Relaxed structures: I-42d CuBS2(110) on Immm K2PtS2(001)

3 cells of CuBS2(110) on 4 of K2PtS2(001), with [1-10] along [100]; the film is strained by +4.4% and +2.6% in the plane and −2.0% along its normal. The learned potential PET-MAD placed the film on the substrate, for up to three pairs of terminations. DFT then relaxed up to 6 Å on each side of the interface, with the rest of the substrate held and the rest of the film rigid, and the same atoms of each slab alone.

The interface (33 B, 33 Cu, 40 K, 20 Pt and 106 S atoms), relaxed in r2SCAN+rVV10:
232
Lattice="-7.2203 0 0 -3.6101 -14.1144 0 0 0 56" pbc="T T F"
K -9.024 -10.58 6.975
K -5.413 -10.58 6.975
K -5.413 -3.523 6.975
K -1.803 -3.523 6.975
Pt -9.029 -14.112 8.494
Pt -5.419 -14.112 8.494
S -7.224 -12.583 8.499
S -3.614 -12.583 8.499
S -7.224 -8.585 8.502
S -3.614 -8.585 8.502
Pt -5.419 -7.055 8.494
Pt -1.809 -7.055 8.494
S -7.224 -5.526 8.499
S -3.614 -5.526 8.499
S -7.224 -1.528 8.502
S -3.614 -1.528 8.502
K -9.031 -10.585 10.387
K -5.421 -10.585 10.387
K -5.421 -3.528 10.387
K -1.811 -3.528 10.387
K -7.219 -7.057 11.383
K -3.609 -7.057 11.383
K -7.219 0 11.383
K -3.609 0 11.383
S -9.025 -12.121 13.203
S -5.415 -12.121 13.203
Pt -7.22 -10.586 13.203
Pt -3.61 -10.586 13.203
S -9.025 -9.05 13.203
S -5.415 -9.05 13.203
S -5.415 -5.064 13.203
S -1.805 -5.064 13.203
Pt -7.22 -3.529 13.203
Pt -3.61 -3.529 13.203
S -5.415 -1.993 13.203
S -1.805 -1.993 13.203
K -7.22 -7.057 14.994
K -3.61 -7.057 14.994
K -3.61 0 14.994
K 0 0 14.994
K -9.025 -10.586 16.065
K -5.415 -10.586 16.065
K -5.415 -3.529 16.065
K -1.805 -3.529 16.065
S -7.22 -12.579 17.856
S -3.61 -12.579 17.856
S -7.22 -8.593 17.856
S -3.61 -8.593 17.856
Pt -5.415 -7.057 17.856
Pt -1.805 -7.057 17.856
S -7.22 -5.522 17.856
S -3.61 -5.522 17.856
S -7.22 -1.536 17.856
S -3.61 -1.536 17.856
Pt -5.415 0 17.856
Pt -1.805 0 17.856
K -9.025 -10.586 19.647
K -5.415 -10.586 19.647
K -5.415 -3.529 19.647
K -1.805 -3.529 19.647
K -7.22 -7.057 20.719
K -3.61 -7.057 20.719
K -3.61 0 20.719
K 0 0 20.719
S -9.025 -12.121 22.51
S -5.415 -12.121 22.51
Pt -7.22 -10.586 22.51
Pt -3.61 -10.586 22.51
S -9.025 -9.05 22.51
S -5.415 -9.05 22.51
S -5.415 -5.064 22.51
S -1.805 -5.064 22.51
Pt -7.22 -3.529 22.51
Pt -3.61 -3.529 22.51
S -5.415 -1.993 22.51
S -1.805 -1.993 22.51
K -7.225 -0.021 24.319
K -3.614 -0.021 24.308
K -7.224 -7.039 24.355
K -3.614 -7.029 24.36
K -9.036 -10.571 25.325
K -5.42 -10.576 25.319
K -5.424 -3.538 25.388
K -1.814 -3.545 25.389
S -7.243 -12.619 27.097
S -3.617 -12.618 27.126
S -7.237 -8.55 27.176
S -3.62 -8.546 27.176
Pt -5.428 -7.028 27.244
Pt -1.818 -7.021 27.235
S -7.244 -1.543 27.203
S -3.615 -1.541 27.173
Pt -5.43 -0.029 27.166
Pt -1.82 -0.016 27.178
S -7.229 -5.509 27.288
S -3.626 -5.497 27.292
K -9.021 -10.656 28.707
K -5.466 -10.656 28.654
K -5.438 -3.364 28.959
K -1.821 -3.45 28.991
S -7.388 -5.822 30.913
S -3.739 -1.154 30.945
S -3.766 -10.514 31.19
S -6.87 -10.689 31.614
S -3.246 -6.061 31.583
S -6.842 -1.369 31.564
Cu -1.741 -0.435 31.65
Cu -8.972 -9.807 31.825
Cu -5.405 -5.211 31.751
B -5.122 -0.503 31.902
B -5.202 -9.766 31.994
B -1.527 -5.205 31.957
S -8.791 -13.005 32.904
Cu -7.351 -6.821 32.947
S -1.608 -3.55 32.913
Cu -3.666 -2.228 32.946
S -5.263 -8.186 32.969
B -7.162 -11.891 33.139
Cu -3.573 -11.798 33.055
B -7.179 -2.468 33.13
B -3.59 -7.124 33.152
S -5.531 -13.017 33.298
S -5.543 -3.591 33.314
S -9.169 -8.237 33.363
S -7.358 -10.667 34.695
S -3.747 -5.928 34.712
S -7.354 -1.249 34.689
Cu -5.374 -9.515 34.831
Cu -1.755 -4.795 34.834
Cu -5.37 -0.107 34.844
B -8.947 -9.463 34.873
B -5.327 -4.755 34.871
B -1.72 -0.069 34.862
S -3.342 -10.63 35.022
S -6.948 -5.907 35.033
S -3.338 -1.225 35.016
S -5.146 -12.982 36.41
S -8.756 -8.277 36.41
S -5.146 -3.572 36.41
Cu -7.159 -11.847 36.59
B -3.541 -11.819 36.587
B -7.151 -7.115 36.587
Cu -3.548 -7.142 36.59
Cu -7.159 -2.437 36.59
B -3.541 -2.41 36.587
S -9.157 -12.992 36.758
S -5.547 -8.288 36.758
S -1.937 -3.583 36.758
S -3.741 -10.639 38.139
S -7.351 -5.934 38.139
S -3.741 -1.23 38.139
Cu -8.959 -9.493 38.306
B -5.345 -9.468 38.31
Cu -5.348 -4.788 38.306
B -1.735 -4.763 38.31
B -5.345 -0.059 38.31
Cu -1.738 -0.083 38.306
S -6.949 -10.631 38.485
S -3.339 -5.926 38.485
S -6.949 -1.221 38.485
S -8.756 -12.982 39.859
S -5.146 -8.277 39.859
S -1.536 -3.572 39.859
B -7.151 -11.819 40.035
Cu -3.548 -11.847 40.038
Cu -7.159 -7.142 40.038
B -3.541 -7.115 40.035
B -7.151 -2.41 40.035
Cu -3.548 -2.437 40.038
S -5.547 -12.992 40.206
S -9.157 -8.288 40.206
S -5.547 -3.583 40.206
S -7.351 -10.639 41.588
S -3.741 -5.934 41.588
S -7.351 -1.23 41.588
B -8.956 -9.468 41.758
Cu -5.348 -9.493 41.754
B -5.345 -4.763 41.758
Cu -1.738 -4.788 41.754
Cu -5.348 -0.083 41.754
B -1.735 -0.059 41.758
S -3.339 -10.631 41.934
S -6.949 -5.926 41.934
S -3.339 -1.221 41.934
S -5.146 -12.982 43.307
S -8.756 -8.277 43.307
S -5.146 -3.572 43.307
Cu -7.159 -11.847 43.487
B -3.541 -11.819 43.484
B -7.151 -7.115 43.484
Cu -3.548 -7.142 43.487
Cu -7.159 -2.437 43.487
B -3.541 -2.41 43.484
S -9.157 -12.992 43.654
S -5.547 -8.288 43.654
S -1.937 -3.583 43.654
S -3.739 -10.624 45.038
S -7.349 -5.92 45.038
S -3.739 -1.215 45.038
Cu -8.937 -9.5 45.219
B -5.353 -9.468 45.199
Cu -5.327 -4.795 45.219
B -1.742 -4.763 45.199
B -5.353 -0.058 45.199
Cu -1.716 -0.091 45.219
S -6.943 -10.654 45.378
S -3.333 -5.949 45.378
S -6.943 -1.245 45.378
S -8.761 -12.979 46.733
S -5.151 -8.274 46.733
S -1.541 -3.569 46.733
B -7.139 -11.862 46.939
B -3.529 -7.158 46.939
B -7.139 -2.453 46.939
S -5.477 -12.96 47.148
Cu -3.435 -11.665 47.054
S -9.087 -8.255 47.148
Cu -7.045 -6.96 47.054
S -5.477 -3.551 47.148
Cu -3.435 -2.256 47.054
B -9.139 -9.834 48.171
B -5.529 -5.129 48.171
B -1.919 -0.424 48.171
Cu -5.314 -9.844 48.31
Cu -1.704 -5.139 48.31
Cu -5.314 -0.434 48.31
S -7.44 -10.746 48.488
S -3.83 -6.041 48.488
S -7.44 -1.336 48.488
S -3.309 -10.545 49.034
S -6.919 -5.841 49.034
S -3.309 -1.136 49.034

The strained slab of I-42d CuBS2(110) alone (33 B, 33 Cu and 66 S atoms), relaxed in r2SCAN+rVV10:
132
Lattice="-7.2203 0 0 -3.6101 -14.1144 0 0 0 32" pbc="T T F"
S -3.777 -10.568 6.99
S -7.387 -5.863 6.99
S -3.777 -1.159 6.99
S -6.869 -10.756 7.552
S -3.259 -6.052 7.552
S -6.869 -1.346 7.552
Cu -8.999 -9.852 7.697
Cu -5.389 -5.148 7.697
Cu -1.779 -0.443 7.697
B -5.161 -9.857 7.878
B -1.551 -5.153 7.878
B -5.161 -0.448 7.878
S -8.822 -12.973 8.894
S -5.212 -8.268 8.894
S -1.602 -3.564 8.894
Cu -3.627 -11.703 8.955
Cu -7.237 -6.998 8.955
Cu -3.627 -2.294 8.955
B -7.166 -11.872 9.101
B -3.556 -7.167 9.101
B -7.166 -2.462 9.101
S -5.537 -12.996 9.29
S -9.147 -8.291 9.29
S -5.537 -3.586 9.29
S -7.353 -10.667 10.668
S -3.743 -5.962 10.668
S -7.353 -1.257 10.668
B -8.939 -9.478 10.833
Cu -5.368 -9.52 10.808
B -5.329 -4.773 10.833
Cu -1.758 -4.816 10.808
Cu -5.368 -0.111 10.808
B -1.718 -0.068 10.833
S -3.337 -10.64 10.989
S -6.947 -5.936 10.989
S -3.337 -1.231 10.989
S -5.142 -12.996 12.377
S -8.753 -8.291 12.377
S -5.142 -3.586 12.377
Cu -7.155 -11.861 12.556
B -3.538 -11.834 12.553
Cu -3.545 -7.156 12.556
B -7.148 -7.129 12.553
Cu -7.155 -2.452 12.556
B -3.538 -2.424 12.553
S -9.154 -13.007 12.724
S -5.544 -8.302 12.724
S -1.934 -3.597 12.724
S -3.738 -10.654 14.105
S -7.348 -5.949 14.105
S -3.738 -1.244 14.105
Cu -8.955 -9.507 14.272
B -5.342 -9.482 14.276
Cu -5.345 -4.802 14.272
B -1.732 -4.778 14.276
B -5.342 -0.073 14.276
Cu -1.735 -0.098 14.272
S -6.946 -10.645 14.451
S -3.336 -5.941 14.451
S -6.946 -1.236 14.451
S -8.753 -12.996 15.825
S -5.143 -8.291 15.825
S -1.532 -3.586 15.825
Cu -3.545 -11.861 16.005
B -7.148 -11.834 16.002
Cu -7.155 -7.156 16.005
B -3.538 -7.129 16.002
Cu -3.545 -2.452 16.005
B -7.148 -2.424 16.002
S -5.544 -13.007 16.172
S -9.154 -8.302 16.172
S -5.544 -3.597 16.172
S -7.348 -10.654 17.554
S -3.738 -5.949 17.554
S -7.348 -1.244 17.554
B -8.952 -9.482 17.725
Cu -5.345 -9.507 17.721
B -5.342 -4.778 17.725
Cu -1.735 -4.802 17.721
Cu -5.345 -0.098 17.721
B -1.732 -0.073 17.725
S -3.336 -10.645 17.9
S -6.946 -5.941 17.9
S -3.336 -1.236 17.9
S -5.142 -12.996 19.273
S -8.753 -8.291 19.273
S -5.142 -3.586 19.273
B -3.538 -11.834 19.45
B -7.148 -7.129 19.45
B -3.538 -2.424 19.45
Cu -7.155 -11.861 19.453
Cu -3.545 -7.156 19.453
Cu -7.155 -2.452 19.453
S -9.154 -13.007 19.621
S -5.544 -8.302 19.621
S -1.934 -3.597 19.621
S -3.736 -10.639 21.005
S -7.346 -5.934 21.005
S -3.736 -1.229 21.005
Cu -8.933 -9.514 21.185
B -5.349 -9.482 21.165
Cu -5.323 -4.81 21.185
B -1.739 -4.777 21.165
B -5.349 -0.072 21.165
Cu -1.713 -0.105 21.185
S -6.94 -10.668 21.344
S -3.329 -5.964 21.344
S -6.94 -1.259 21.344
S -8.758 -12.993 22.699
S -5.148 -8.288 22.699
S -1.537 -3.584 22.699
B -7.136 -11.877 22.905
B -3.525 -7.172 22.905
B -7.135 -2.467 22.905
Cu -3.432 -11.68 23.02
Cu -7.042 -6.975 23.02
Cu -3.432 -2.27 23.02
S -5.474 -12.974 23.114
S -9.084 -8.27 23.114
S -5.474 -3.565 23.114
B -9.136 -9.848 24.137
B -5.526 -5.143 24.137
B -1.916 -0.438 24.137
Cu -5.311 -9.858 24.276
Cu -1.701 -5.153 24.276
Cu -5.311 -0.448 24.276
S -7.436 -10.76 24.454
S -3.826 -6.056 24.454
S -7.437 -1.351 24.454
S -3.306 -10.56 25
S -6.916 -5.855 25
S -3.306 -1.15 25
